Relaxed surfaces of Rb2CrF8 (Pnma)

Miller indices refer to the conventional cell with roughly a = 9.1 Å, b = 5.7 Å, c = 12.2 Å. A slab's termination, or an adsorbate's site, needn't be the most stable one. Unless it was free, the lattice is the bulk crystal's, which may come from another functional.

A (010) slab (8 Cr, 64 F and 16 Rb atoms), relaxed in r2SCAN+rVV10 with the first 32 atoms held:
88
Lattice="9.0045 0 0 0 12.4657 0 0 0 27.0796" pbc="T T F"
Rb 3.274 0.692 12.236
Cr 7.083 1.582 12.236
F 0.037 1.875 12.236
F 4.54 4.358 12.236
Cr 2.58 4.651 12.236
Rb 7.777 5.54 12.236
F 1.597 6.495 12.236
Rb 3.814 8.399 12.236
Rb 8.316 10.3 12.236
F 6.099 12.204 12.236
F 5.648 1.699 13.379
F 7.41 2.992 13.387
F 2.908 3.241 13.387
F 1.145 4.534 13.379
F 7.768 0.57 13.54
F 3.266 5.663 13.54
F 5.739 6.803 13.727
F 1.237 11.896 13.727
F 7.859 7.932 13.888
F 6.097 9.225 13.881
F 1.595 9.473 13.881
F 3.357 10.767 13.888
F 2.905 0.262 15.031
Rb 0.689 2.166 15.031
Rb 5.191 4.067 15.031
F 7.407 5.971 15.031
Rb 1.228 6.925 15.031
Cr 6.424 7.815 15.031
F 4.465 8.108 15.031
F 8.967 10.591 15.031
Cr 1.922 10.884 15.031
Rb 5.73 11.773 15.031
F 3.825 1.272 7.862
F 1.865 9.734 8.129
F 1.432 12.215 8.145
F 5.746 6.766 8.229
F 5.954 9.176 8.265
F 7.835 8.08 8.37
F 6.905 1.915 8.505
F 3.456 1.889 9.072
Rb 6.06 11.868 9.128
F 8.833 10.676 9.263
Cr 1.565 10.938 9.335
Cr 6.411 7.86 9.44
Rb 0.395 2.279 9.453
Rb 5.445 4.121 9.513
F 7.52 6.043 9.469
Rb 1.224 7.054 9.469
F 4.413 8.072 9.524
F 3.286 11.275 9.536
F 6.087 9.315 10.546
F 1.679 9.68 10.603
F 1.267 12.126 10.622
F 7.871 8.017 10.651
F 5.8 6.856 10.797
F 7.769 0.573 10.916
F 3.252 5.632 10.885
F 5.646 1.7 11.095
F 7.393 3.022 11.112
F 2.899 3.202 11.064
F 1.137 4.535 11.073
F 7.864 7.935 16.198
F 6.077 9.237 16.215
F 1.573 9.459 16.213
F 3.359 10.757 16.193
F 5.749 6.803 16.396
F 1.242 11.89 16.39
F 2.941 3.327 16.468
F 7.787 0.666 16.575
F 0.965 4.591 16.568
F 3.259 5.516 16.629
F 5.504 1.698 16.709
F 7.399 2.905 16.797
Rb 3.645 8.18 17.593
Rb 8.225 10.408 17.579
F 1.408 6.488 17.74
Rb 3.162 0.84 17.819
Cr 2.282 4.563 17.826
Cr 6.888 1.522 17.887
Rb 7.778 5.485 17.868
F 6.07 12.226 17.868
F 1.346 2.867 18.02
F 3.467 3.55 18.68
F 7.995 0.559 18.893
F 3.269 5.717 18.901
F 7.525 2.768 18.981
F 5.572 1.66 19.062
F 1.18 4.72 19.199

A (013) slab (16 Cr, 128 F and 32 Rb atoms), relaxed in r2SCAN+rVV10 with the first 72 atoms held:
176
Lattice="9.0045 0 0 0 20.8952 0 0 0 28.3282" pbc="T T F"
F 1.595 5.142 11.615
F 2.908 15.59 11.615
Rb 3.814 3.181 11.734
Rb 0.689 13.629 11.734
F 8.967 6.732 11.826
F 4.54 17.18 11.826
Cr 1.922 6.907 12.061
F 1.237 8.557 12.095
Cr 2.58 17.354 12.061
F 3.266 19.004 12.095
Rb 1.228 0.059 12.219
Rb 3.274 10.507 12.219
F 7.859 1.577 12.345
F 5.648 12.025 12.345
F 3.357 5.92 12.649
F 1.145 16.367 12.649
Rb 5.73 7.438 12.775
Rb 7.777 17.885 12.775
Cr 6.424 0.59 12.933
F 7.768 9.388 12.898
Cr 7.083 11.038 12.933
F 5.739 19.835 12.898
F 4.465 0.765 13.168
F 0.037 11.212 13.168
Rb 8.316 4.315 13.26
Rb 5.191 14.763 13.26
F 6.097 2.355 13.378
F 7.41 12.802 13.378
F 2.905 8.007 13.541
F 1.597 18.455 13.541
F 1.595 2.503 13.577
F 2.908 12.95 13.577
F 1.237 6.464 13.651
F 5.648 10.19 13.709
F 3.266 16.912 13.651
F 7.859 20.638 13.709
F 3.357 3.268 14.62
F 1.145 13.716 14.62
F 7.768 6.994 14.678
F 5.739 17.442 14.678
F 6.097 0.508 14.751
F 6.099 5.451 14.788
F 7.41 10.956 14.751
F 7.407 15.899 14.788
F 1.595 0.656 14.95
F 2.908 11.104 14.95
Rb 0.689 9.143 15.069
Rb 3.814 19.59 15.069
F 8.967 2.246 15.16
F 4.54 12.694 15.16
Cr 1.922 2.421 15.395
F 1.237 4.071 15.43
Cr 2.58 12.868 15.395
F 3.266 14.518 15.43
Rb 3.274 6.021 15.554
Rb 1.228 16.468 15.554
F 5.648 7.539 15.68
F 7.859 17.986 15.68
F 3.357 1.434 15.983
F 1.145 11.881 15.983
Rb 5.73 2.951 16.109
Rb 7.777 13.399 16.109
F 7.768 4.902 16.233
F 5.739 15.349 16.233
Cr 7.083 6.552 16.268
Cr 6.424 16.999 16.268
F 0.037 6.726 16.503
F 4.465 17.174 16.503
Rb 5.191 10.277 16.594
Rb 8.316 20.725 16.594
F 7.41 8.316 16.713
F 6.097 18.764 16.713
F 2.266 10.131 7.466
F 2.236 20.579 7.466
F 1.264 1.735 7.758
F 3.238 12.183 7.758
F 5.835 5.556 8.038
F 7.672 16.004 8.038
F 4.137 0.471 8.2
F 7.441 4.022 8.212
F 0.365 10.919 8.2
F 6.066 14.47 8.212
F 6.115 9.378 8.389
F 7.392 19.826 8.389
Rb 4.077 7.742 8.508
Rb 0.425 18.19 8.508
F 3.276 2.482 8.645
F 1.226 12.929 8.645
Cr 2.491 0.896 8.74
Cr 2.011 11.344 8.74
Rb 1.175 4.502 8.912
Rb 3.327 14.95 8.912
Rb 7.691 1.4 9.274
F 7.933 5.991 9.275
Rb 5.816 11.847 9.274
F 5.574 16.439 9.275
F 3.324 10.286 9.424
F 1.178 20.733 9.424
F 5.721 3.375 9.547
F 7.785 13.822 9.547
Cr 6.446 5.001 9.603
Cr 7.061 15.448 9.603
F 4.438 5.198 9.792
F 0.065 15.646 9.792
Rb 8.193 8.742 9.962
Rb 5.313 19.19 9.962
F 1.567 1.994 10.076
F 6.073 6.797 10.078
F 2.935 12.442 10.076
F 7.434 17.245 10.078
F 1.601 6.987 10.222
F 2.901 17.435 10.222
F 3.269 0.431 10.276
F 1.233 10.879 10.276
F 7.849 4.016 10.449
F 5.658 14.464 10.449
F 5.734 1.034 11.335
F 3.355 7.757 11.285
F 7.773 11.481 11.335
F 1.147 18.204 11.285
F 6.103 4.947 11.406
F 7.404 15.395 11.406
F 6.101 9.953 11.467
F 7.405 20.4 11.467
F 2.903 3.506 16.861
F 2.902 8.511 16.922
F 1.599 13.953 16.861
F 1.6 18.959 16.922
F 1.232 1.977 16.993
F 5.649 5.702 17.044
F 3.27 12.425 16.993
F 7.858 16.149 17.044
F 1.156 9.442 17.879
F 3.347 19.89 17.879
F 7.771 2.579 18.052
F 7.403 6.471 18.106
F 5.735 13.027 18.052
F 6.104 16.919 18.106
F 6.069 1.017 18.252
F 2.932 6.661 18.25
F 7.438 11.464 18.252
F 1.57 17.109 18.25
Rb 0.811 4.716 18.367
Rb 3.691 15.163 18.367
F 4.567 8.26 18.536
F 8.94 18.708 18.536
Cr 2.559 8.458 18.725
Cr 1.944 18.905 18.725
F 3.283 10.084 18.781
F 1.219 20.531 18.781
F 5.681 3.173 18.904
F 7.826 13.62 18.904
Rb 3.189 1.611 19.054
F 1.071 7.467 19.053
Rb 1.314 12.059 19.054
F 3.431 17.915 19.053
Rb 7.83 8.956 19.416
Rb 5.677 19.404 19.416
Cr 6.993 2.115 19.589
Cr 6.513 12.562 19.589
F 7.778 0.529 19.683
F 5.729 10.977 19.683
Rb 4.927 5.716 19.82
Rb 8.579 16.164 19.82
F 2.89 4.08 19.939
F 1.613 14.528 19.939
F 8.639 2.54 20.128
F 1.563 9.436 20.116
F 4.867 12.987 20.128
F 2.939 19.884 20.116
F 3.17 7.902 20.29
F 1.333 18.35 20.29
F 5.766 1.276 20.57
F 7.741 11.723 20.57
F 6.738 3.327 20.862
F 6.768 13.775 20.862

A (011) slab (12 Cr, 96 F and 24 Rb atoms), relaxed in r2SCAN+rVV10:
132
Lattice="9.0045 0 0 0 13.6616 0 0 0 30.906" pbc="T T F"
F 2.49 0.459 6.844
F 2.013 7.29 6.844
F 0.229 0.617 7.942
F 4.273 7.448 7.942
F 4.37 3.005 8.292
F 0.132 9.836 8.292
Cr 1.905 0.299 8.415
F 5.74 3.929 8.438
Cr 2.597 7.13 8.415
F 7.767 10.759 8.438
Rb 6.199 0.946 8.628
Rb 7.308 7.777 8.628
F 7.176 4.962 8.707
F 6.331 11.793 8.707
F 3.04 5.585 8.993
F 0.94 6.794 9.05
F 1.463 12.416 8.993
F 3.562 13.625 9.05
F 1.854 1.662 9.455
F 2.649 8.492 9.455
Rb 0.412 4.037 10.117
Rb 4.091 10.868 10.117
F 7.944 1.577 10.589
F 5.563 8.408 10.589
Rb 5.222 5.228 10.862
Rb 8.285 12.059 10.862
F 5.766 2.422 11.082
F 7.741 9.253 11.082
F 6.263 0.221 11.448
F 7.244 7.052 11.448
F 7.359 3.723 11.85
F 2.764 4.007 11.85
F 6.147 10.553 11.85
F 1.738 10.838 11.85
Rb 3.326 1.278 11.948
Rb 1.177 8.109 11.948
Cr 7.169 1.915 12.224
Cr 6.338 8.746 12.224
F 0.072 2.268 12.369
F 1.055 5.288 12.433
F 4.43 9.099 12.369
F 3.447 12.119 12.433
F 3.22 6.279 12.621
F 1.282 13.11 12.621
F 7.848 0.486 13.052
F 5.659 7.317 13.052
F 5.677 1.61 13.242
F 7.83 8.441 13.242
F 4.453 4.533 13.35
F 0.049 11.363 13.35
Cr 2.535 4.866 13.512
Cr 1.967 11.697 13.512
F 7.447 2.712 13.905
Rb 7.714 5.59 13.923
F 6.06 9.543 13.905
Rb 5.792 12.421 13.923
F 2.812 3.081 13.971
F 1.69 9.911 13.971
F 1.658 6.555 14.263
F 2.844 13.386 14.263
F 1.091 4.318 14.513
F 3.411 11.149 14.513
Rb 0.671 1.446 15.127
F 3.263 5.206 15.114
Rb 3.831 8.277 15.127
F 1.239 12.036 15.114
Rb 5.174 3.098 15.779
F 5.741 6.169 15.792
Rb 8.333 9.929 15.779
F 7.765 13 15.792
F 5.593 0.226 16.393
F 7.913 7.056 16.393
F 7.346 4.82 16.643
F 6.16 11.65 16.643
F 7.314 1.463 16.935
F 6.192 8.294 16.935
F 2.945 1.832 17.001
Rb 1.29 5.785 16.983
F 1.558 8.663 17.001
Rb 3.212 12.615 16.983
Cr 6.469 6.508 17.394
Cr 7.037 13.339 17.394
F 8.955 0.011 17.556
F 4.551 6.842 17.556
F 1.174 2.934 17.664
F 3.328 9.765 17.664
F 3.346 4.058 17.854
F 1.157 10.888 17.854
F 5.784 5.095 18.285
F 7.723 11.926 18.285
F 4.575 2.276 18.537
F 7.95 6.087 18.473
F 8.932 9.107 18.537
F 5.557 12.918 18.473
Cr 2.667 2.629 18.682
Cr 1.836 9.46 18.682
Rb 7.828 3.265 18.958
Rb 5.679 10.096 18.958
F 7.266 0.537 19.056
F 2.857 0.821 19.056
F 6.24 7.367 19.056
F 1.645 7.652 19.056
F 1.76 4.322 19.458
F 2.742 11.153 19.458
F 1.263 2.122 19.824
F 3.239 8.952 19.824
Rb 3.783 6.147 20.044
Rb 0.719 12.978 20.044
F 3.442 2.967 20.317
F 1.06 9.797 20.317
Rb 4.914 0.507 20.789
Rb 8.593 7.338 20.789
F 6.356 2.882 21.451
F 7.151 9.713 21.451
F 8.064 4.58 21.856
F 5.965 5.789 21.913
F 5.442 11.411 21.856
F 7.542 12.62 21.913
F 1.828 6.413 22.199
F 2.674 13.243 22.199
Rb 1.697 3.598 22.278
Rb 2.806 10.428 22.278
F 1.238 0.615 22.468
Cr 6.407 4.245 22.491
F 3.265 7.446 22.468
Cr 7.1 11.076 22.491
F 8.872 1.539 22.614
F 4.634 8.37 22.614
F 4.732 3.926 22.964
F 8.775 10.757 22.964
F 6.992 4.084 24.062
F 6.515 10.915 24.062

A (010) slab (8 Cr, 64 F and 16 Rb atoms), relaxed in r2SCAN+rVV10:
88
Lattice="9.0045 0 0 0 12.4657 0 0 0 26.8921" pbc="T T F"
F 5.746 6.592 8.05
F 1.244 12.107 8.05
F 7.806 7.782 8.065
F 6.07 9.085 8.128
F 1.567 9.614 8.128
F 3.303 10.917 8.065
Rb 1.261 7.08 9.169
Cr 6.436 7.724 9.232
Cr 1.934 10.974 9.232
Rb 5.763 11.618 9.169
F 3.022 0.378 9.337
F 7.524 5.854 9.337
F 4.472 7.952 9.285
F 8.975 10.746 9.285
Rb 0.833 2.045 9.454
Rb 5.335 4.188 9.454
F 7.897 7.937 10.34
F 3.394 10.762 10.34
F 6.073 9.157 10.425
F 1.571 9.542 10.425
F 5.821 6.747 10.626
F 1.318 11.951 10.626
F 7.773 0.569 10.676
F 3.271 5.664 10.676
F 7.5 2.962 10.806
F 2.998 3.271 10.806
F 5.671 1.743 10.893
F 1.169 4.49 10.893
Cr 7.102 1.557 12.021
Cr 2.599 4.676 12.021
F 1.612 6.49 11.972
Rb 3.834 8.425 12.006
Rb 8.336 10.274 12.006
F 6.114 12.209 11.972
Rb 3.331 0.67 12.071
F 0.039 1.83 12.066
F 4.541 4.403 12.066
Rb 7.834 5.563 12.071
F 7.376 3.002 13.105
F 2.874 3.231 13.105
F 5.661 1.663 13.183
F 1.159 4.57 13.183
F 7.755 0.538 13.327
F 3.253 5.695 13.327
F 5.751 6.77 13.566
F 1.249 11.928 13.566
F 7.846 7.895 13.709
F 3.344 10.803 13.709
F 6.131 9.235 13.787
F 1.628 9.464 13.787
Rb 1.171 6.903 14.821
F 4.464 8.063 14.826
F 8.966 10.636 14.826
Rb 5.673 11.796 14.821
F 2.891 0.257 14.921
Rb 0.668 2.192 14.886
Rb 5.171 4.041 14.886
F 7.393 5.976 14.921
Cr 6.405 7.79 14.871
Cr 1.903 10.908 14.871
F 7.836 7.976 15.999
F 3.334 10.722 15.999
F 6.007 9.195 16.086
F 1.505 9.504 16.086
F 5.734 6.802 16.216
F 1.232 11.897 16.216
F 7.686 0.514 16.267
F 3.184 5.718 16.267
F 7.434 2.924 16.468
F 2.931 3.309 16.468
F 5.61 1.704 16.552
F 1.108 4.529 16.552
Rb 3.669 8.278 17.438
Rb 8.172 10.421 17.438
F 0.03 1.719 17.607
F 4.532 4.514 17.607
F 1.48 6.611 17.556
F 5.982 12.087 17.556
Rb 3.242 0.848 17.723
Cr 7.07 1.492 17.66
Cr 2.568 4.741 17.66
Rb 7.744 5.385 17.723
F 7.76 0.359 18.842
F 5.701 1.549 18.827
F 7.437 2.852 18.764
F 2.935 3.381 18.764
F 1.199 4.684 18.827
F 3.258 5.874 18.842

A (001) slab (4 Cr, 32 F and 8 Rb atoms), relaxed in r2SCAN+rVV10:
44
Lattice="5.5898 0 0 0 9.0045 0 0 0 27.842" pbc="T T F"
F 3.022 7.982 8.049
F 5.363 7.982 8.049
Rb 4.192 3.186 8.489
F 1.397 3.046 8.758
F 3.099 5.865 8.807
F 5.286 5.865 8.807
Cr 4.192 7.252 9.148
F 4.192 0.083 9.684
Rb 1.397 0.632 10.078
F 3.019 7.298 10.536
F 5.366 7.298 10.536
F 3.058 2.689 10.976
F 5.326 2.689 10.976
Rb 1.397 4.96 11.23
F 4.192 4.51 11.817
Cr 4.192 2.558 12.429
F 3.051 1.093 12.481
F 5.334 1.093 12.481
Rb 4.192 7.559 13.101
F 2.872 3.384 13.272
F 5.513 3.384 13.272
F 1.397 7.115 13.507
F 4.192 1.889 14.335
F 0.077 5.621 14.57
F 2.718 5.621 14.57
Rb 1.397 1.446 14.741
Cr 1.397 6.446 15.413
F 0.256 7.911 15.361
F 2.539 7.911 15.361
F 1.397 4.494 16.025
Rb 4.192 4.045 16.612
F 0.263 6.315 16.866
F 2.531 6.315 16.866
F 0.224 1.706 17.306
F 2.571 1.706 17.306
Rb 4.192 8.373 17.764
F 1.397 8.921 18.158
Cr 1.397 1.753 18.694
F 0.304 3.139 19.035
F 2.491 3.139 19.035
F 4.192 5.958 19.084
Rb 1.397 5.819 19.353
F 0.227 1.022 19.793
F 2.568 1.022 19.793

A (112) slab (20 Cr, 160 F and 40 Rb atoms), relaxed in r2SCAN+rVV10 with the first 86 atoms held:
220
Lattice="10.5984 0 0 -4.7021 15.672 0 0 0 35.2029" pbc="T T F"
F 2.574 0.639 13.934
Rb -0.725 11.938 13.903
F -0.242 14.818 14.03
F 3.583 11.124 14.201
F 4.679 1.438 14.257
F 2.082 12.712 14.251
Rb 2.796 3.661 14.481
F -3.478 12.655 14.735
F 0.124 9.285 14.752
Cr 9.703 2.592 14.921
Cr 5.877 6.472 14.892
F 7.147 7.729 14.912
Rb 2.377 15.448 14.864
F 5.549 4.654 14.952
F 4.056 6.249 14.992
F -0.011 4.202 15.135
F 7.881 2.556 15.162
F 9.597 0.897 15.476
F 7.542 5.613 15.536
F 5.128 13.473 15.505
F 5.042 8.253 15.597
F 0.854 7.419 15.828
F 0.769 2.199 15.92
F -1.646 10.059 15.889
F -3.701 14.775 15.949
F 5.907 11.47 16.29
F -1.984 13.116 16.263
F 1.841 9.423 16.434
F -1.251 7.943 16.514
Cr 0.019 9.2 16.534
F 0.348 11.018 16.473
Cr -3.806 13.08 16.504
Rb 3.519 0.224 16.562
F 9.374 3.017 16.69
F 5.772 6.387 16.674
Rb 3.1 12.011 16.944
F 3.814 2.96 17.175
F 2.313 4.548 17.224
F 1.217 14.234 17.168
F 6.138 0.854 17.395
Rb 6.621 3.734 17.522
F 3.322 15.033 17.492
Rb -0.306 5.519 17.611
Rb 3.254 7.275 17.592
Rb 6.925 9.059 17.681
F 5.522 13.432 17.711
F -3.19 11.939 17.808
F 0.635 8.246 17.979
F -0.866 9.834 18.028
F -2.971 14.232 18.035
Rb -0.152 0.783 18.259
F 7.774 6.407 18.529
F 4.173 9.777 18.513
Rb -0.571 12.57 18.641
F 2.601 1.775 18.73
Cr 2.929 3.594 18.669
F 4.199 4.851 18.689
Cr 2.052 15.386 18.698
F 1.107 3.371 18.769
F 7.639 1.324 18.913
F 0.23 15.349 18.94
F 4.594 2.735 19.314
F 2.179 10.595 19.283
F 1.947 13.691 19.254
F 2.094 5.375 19.375
F 8.504 4.54 19.606
F 6.005 7.181 19.667
F 3.949 11.897 19.727
F 3.717 14.993 19.698
F 5.666 10.238 20.041
F 2.959 8.592 20.068
F -1.107 6.544 20.211
F 6.399 5.064 20.291
Cr 7.669 6.321 20.311
F 7.998 8.14 20.251
Cr 3.844 10.201 20.282
Rb 6.467 13.017 20.339
F 6.426 0.139 20.468
F 2.824 3.509 20.451
Rb 0.152 9.132 20.722
F -1.731 11.355 20.946
F 0.866 0.082 20.952
F 9.963 1.67 21.002
F -1.512 13.648 21.173
Rb 3.673 0.856 21.3
F 0.374 12.155 21.269
F 6.841 3.093 7.288
F 5.544 15.351 7.461
F -3.898 13.286 8.265
F 6.815 4.942 8.531
F 8.681 3.138 8.63
F -2.711 15.082 8.591
F 5.837 1.804 8.735
Cr 6.947 3.209 9.033
Rb -1.085 5.955 8.977
F 4.685 13.727 9.002
Cr 6.12 14.864 9.006
F 1.115 12.302 9.099
F 0.622 0.962 9.221
Rb 3.082 2.214 9.509
F 4.483 8.862 9.465
F 1.172 4.346 9.627
F -0.851 8.693 9.605
F -2.374 10.255 9.637
F 3.265 5.161 9.908
F 1.363 6.643 9.887
Rb 1.904 9.64 9.949
Rb -1.325 12.955 9.934
F 5.54 3.669 10.024
Rb 5.591 11.218 10.012
Rb 2.137 14.687 10.086
F 4.847 15.591 10.125
F 7.454 1.971 10.258
F 7.761 4.234 10.474
F -3.893 14.168 10.53
Rb 5.603 6.689 10.692
F -0.539 15.582 10.911
F 3.098 12.196 10.971
Rb -0.518 2.617 11.136
Cr 2.013 5.492 11.132
F -2.109 7.501 11.116
Cr -1.76 9.327 11.085
F -0.498 10.587 11.13
F 7.008 9.114 11.194
F 0.177 5.406 11.411
F 2.884 7.098 11.369
F 2.174 0.7 11.735
F 1.939 3.783 11.693
F -0.118 8.467 11.751
F -2.604 11.136 11.775
F 3.71 5.094 12.113
F 3.793 10.341 12.054
F 1.306 12.937 12.114
F 3.963 1.995 12.171
F 5.657 0.307 12.47
F -1.704 14.356 12.466
Cr 3.844 0.29 12.722
F 1.692 10.822 12.735
F 4.799 12.318 12.67
F 3.295 13.911 12.692
Rb 6.456 3.119 12.793
Cr 2.969 12.08 12.753
F 1.702 5.885 12.91
F -1.895 9.246 12.866
Rb 6.034 14.893 13.215
F 8.863 1.434 13.385
F 6.756 5.84 13.391
F 5.259 7.432 13.449
F 9.089 3.728 13.613
F 0.377 2.232 13.717
Rb -1.035 6.617 13.744
Rb 2.638 8.4 13.829
Rb 6.207 10.157 13.8
Rb 7.339 2.636 21.403
Rb 0.31 4.393 21.374
Rb 3.983 6.176 21.459
F 2.571 10.561 21.485
F 4.458 9.065 21.59
F 8.288 5.362 21.754
F 6.791 6.954 21.812
F 4.684 11.36 21.817
Rb 2.81 13.572 21.988
F 4.843 3.548 22.337
F 1.246 6.909 22.293
Rb 7.091 9.675 22.41
F 8.747 0.475 22.533
Cr -0.021 0.714 22.45
F 1.256 1.971 22.468
Cr -0.896 12.503 22.481
F 5.549 14.555 22.511
F -2.708 12.486 22.733
F -0.05 14.109 22.737
F -1.014 10.799 23.032
F 9.754 2.453 23.148
F -0.762 7.7 23.09
F -3.06 15.529 23.088
F 5.553 1.658 23.428
F 3.066 4.327 23.452
F 1.009 9.011 23.51
F 0.774 12.094 23.468
F 0.064 5.695 23.834
F 2.771 7.387 23.792
F 6.538 3.679 24.009
F 3.446 2.206 24.073
Cr 4.708 3.467 24.118
F 5.058 5.293 24.087
Cr 0.935 7.301 24.071
Rb 3.466 10.177 24.066
F -0.149 0.597 24.232
F -1.215 12.884 24.292
Rb 7.944 6.105 24.511
F 5.786 8.56 24.729
F 2.139 14.298 24.673
F 6.093 10.822 24.944
F 3.997 12.875 25.078
Rb -3.891 13.779 25.117
Rb 7.956 1.576 25.191
F -2.592 9.125 25.179
Rb 1.044 3.154 25.253
F 1.586 6.15 25.315
F -0.317 7.633 25.295
Rb -0.429 15.511 25.269
F 5.322 2.539 25.566
F 3.799 4.1 25.598
F 1.776 8.448 25.576
F 9.063 3.932 25.738
Rb -0.134 10.58 25.694
F 2.326 11.831 25.982
F 1.833 0.492 26.104
Rb 4.033 6.839 26.226
Cr 6.599 9.585 26.17
Cr 2.724 13.602 26.197
F 4.16 14.739 26.201
F -2.889 10.99 26.468
F 4.866 9.656 26.573
F 0.957 13.383 26.612
F 6.731 7.852 26.672
F 2.144 15.179 26.938
F 3.301 13.114 27.742
F 6.706 9.7 27.914

A (210) slab (20 Cr, 160 F and 40 Rb atoms), relaxed in r2SCAN+rVV10 with the first 88 atoms held:
220
Lattice="12.4657 0 0 0 14.355 0 0 0 32.6972" pbc="T T F"
Rb 11.773 3.142 12.922
Rb 6.925 10.32 12.922
F 2.992 0.808 13.199
Rb 8.399 6.521 13.183
F 3.241 7.985 13.199
Rb 10.3 13.699 13.183
Cr 7.815 2.707 13.463
Cr 10.884 9.884 13.463
F 0.57 0.703 13.574
F 5.663 7.88 13.574
F 6.803 4.152 13.746
F 4.358 6.066 13.748
F 11.896 11.33 13.746
F 1.875 13.243 13.748
F 7.932 0.917 13.863
F 9.225 3.808 13.929
F 1.699 4.48 13.894
F 10.767 8.094 13.863
F 9.473 10.986 13.929
F 4.534 11.658 13.894
F 5.971 2.09 14.228
F 0.262 9.268 14.228
F 12.204 5.087 14.963
F 6.495 12.265 14.963
F 7.932 2.697 15.297
F 2.992 3.369 15.262
F 1.699 6.261 15.328
F 10.767 9.875 15.297
F 3.241 10.547 15.262
F 4.534 13.438 15.328
F 10.591 1.112 15.443
F 0.57 3.025 15.444
F 8.108 8.289 15.443
F 5.663 10.203 15.444
F 6.803 6.475 15.617
F 11.896 13.652 15.617
Cr 1.582 4.471 15.728
Cr 4.651 11.648 15.728
Rb 2.166 0.656 16.008
F 9.225 6.37 15.992
Rb 4.067 7.834 16.008
F 9.473 13.547 15.992
Rb 5.54 4.035 16.269
Rb 0.692 11.213 16.269
Rb 6.925 0.318 16.428
Rb 11.773 7.496 16.428
Rb 10.3 3.697 16.689
F 2.992 5.161 16.705
Rb 8.399 10.874 16.689
F 3.241 12.339 16.705
Cr 7.815 7.06 16.969
Cr 10.884 14.238 16.969
F 0.57 5.056 17.08
F 5.663 12.233 17.08
F 11.896 1.328 17.253
F 1.875 3.242 17.254
F 6.803 8.506 17.253
F 4.358 10.419 17.254
F 9.473 0.984 17.436
F 4.534 1.656 17.4
F 7.932 5.27 17.369
F 9.225 8.162 17.436
F 1.699 8.834 17.4
F 10.767 12.447 17.369
F 5.971 6.444 17.735
F 0.262 13.621 17.735
F 6.495 2.263 18.469
F 12.204 9.441 18.469
F 3.241 0.545 18.768
F 4.534 3.437 18.834
F 7.932 7.05 18.803
F 2.992 7.723 18.768
F 1.699 10.614 18.834
F 10.767 14.228 18.803
F 10.591 5.465 18.949
F 8.108 12.643 18.949
F 5.663 0.201 18.951
F 0.57 7.379 18.951
F 11.896 3.651 19.124
F 6.803 10.828 19.124
Cr 4.651 1.646 19.235
Cr 1.582 8.824 19.235
F 9.473 3.545 19.499
Rb 2.166 5.01 19.515
F 9.225 10.723 19.499
Rb 4.067 12.187 19.515
Rb 0.692 1.211 19.775
Rb 5.54 8.389 19.775
F 3.471 2.68 7.713
F 2.761 9.857 7.713
F 6.236 3.64 7.924
F 12.462 10.817 7.924
F 4.432 4.843 8.151
F 1.801 12.021 8.151
F 5.512 1.638 8.317
F 0.721 8.816 8.317
F 11.055 1.374 8.519
F 10.542 6.665 8.53
F 7.644 8.552 8.519
F 8.156 13.842 8.53
F 11.978 5 8.621
F 6.721 12.178 8.621
Cr 4.74 3.178 8.824
Cr 1.493 10.355 8.824
Rb 2.091 6.399 9.091
Rb 4.142 13.577 9.091
Rb 0.806 2.569 9.234
F 9.443 4.813 9.231
Rb 5.426 9.746 9.234
F 9.256 11.99 9.231
Rb 7.044 6.152 9.298
Rb 11.655 13.329 9.298
Rb 8.628 2.099 9.581
Rb 10.071 9.277 9.581
F 3.313 3.914 9.806
F 2.919 11.091 9.806
F 4.179 1.898 10.043
Cr 10.929 5.537 9.981
F 2.054 9.075 10.043
Cr 7.769 12.715 9.981
F 5.7 3.73 10.188
F 0.533 10.907 10.188
F 1.715 0.131 10.342
F 10.961 3.714 10.32
F 11.917 7.026 10.281
F 4.518 7.308 10.342
F 7.737 10.892 10.32
F 6.782 14.203 10.281
F 9.523 6.711 10.542
F 9.176 13.889 10.542
F 0.372 4.984 10.761
F 5.861 12.162 10.761
F 12.257 0.732 11.458
F 6.441 7.909 11.458
F 3.231 6.221 11.746
F 3.002 13.398 11.746
F 1.728 1.909 11.802
F 10.793 5.461 11.793
F 4.505 9.087 11.802
F 7.906 12.638 11.793
F 8.113 3.919 11.942
F 5.644 5.85 11.91
F 10.586 11.096 11.942
F 0.589 13.027 11.91
F 6.803 2.116 12.106
F 11.896 9.294 12.106
Cr 1.577 0.121 12.213
Cr 4.655 7.299 12.213
F 9.23 2.014 12.497
F 9.468 9.191 12.497
Rb 4.057 3.502 12.572
Rb 2.175 10.679 12.572
Rb 0.665 6.853 12.82
Rb 5.568 14.03 12.82
Rb 6.898 4.678 19.878
Rb 11.801 11.855 19.878
Rb 8.408 0.851 20.125
Rb 10.29 8.029 20.125
F 3.236 2.34 20.2
F 2.997 9.517 20.2
Cr 10.888 4.232 20.484
Cr 7.81 11.41 20.484
F 5.663 2.237 20.591
F 0.57 9.415 20.591
F 4.353 0.435 20.755
F 11.877 5.681 20.788
F 1.88 7.612 20.755
F 6.822 12.859 20.788
F 10.738 2.444 20.895
F 4.56 6.07 20.904
F 7.961 9.621 20.895
F 1.673 13.248 20.904
F 9.464 5.31 20.951
F 9.235 12.488 20.951
F 0.208 3.621 21.239
F 6.024 10.799 21.239
F 6.605 6.547 21.936
F 12.094 13.724 21.936
F 3.29 4.819 22.155
F 2.943 11.997 22.155
F 1.504 0.639 22.377
F 10.751 4.222 22.356
F 5.684 4.505 22.416
F 4.728 7.816 22.377
F 7.948 11.4 22.356
F 0.549 11.682 22.416
F 6.765 0.623 22.509
F 11.933 7.801 22.509
F 8.287 2.456 22.654
Cr 4.696 5.994 22.716
F 10.411 9.633 22.654
Cr 1.537 13.171 22.716
F 9.152 0.44 22.892
F 9.546 7.617 22.892
Rb 3.838 2.254 23.116
Rb 2.395 9.431 23.116
Rb 0.811 5.379 23.399
Rb 5.422 12.556 23.399
Rb 11.659 1.784 23.464
F 3.21 6.718 23.466
Rb 7.039 8.962 23.464
F 3.023 13.896 23.466
Rb 8.323 5.131 23.606
Rb 10.375 12.309 23.606
Cr 7.726 1.176 23.873
Cr 10.972 8.353 23.873
F 5.745 6.531 24.077
F 0.488 13.708 24.077
F 1.411 2.979 24.178
F 4.309 4.866 24.167
F 4.822 10.156 24.178
F 1.923 12.043 24.167
F 6.954 2.715 24.38
F 11.744 9.892 24.38
F 10.665 6.688 24.547
F 8.034 13.865 24.547
F 6.23 0.714 24.773
F 0.003 7.891 24.773
F 8.994 1.674 24.984
F 9.704 8.851 24.984
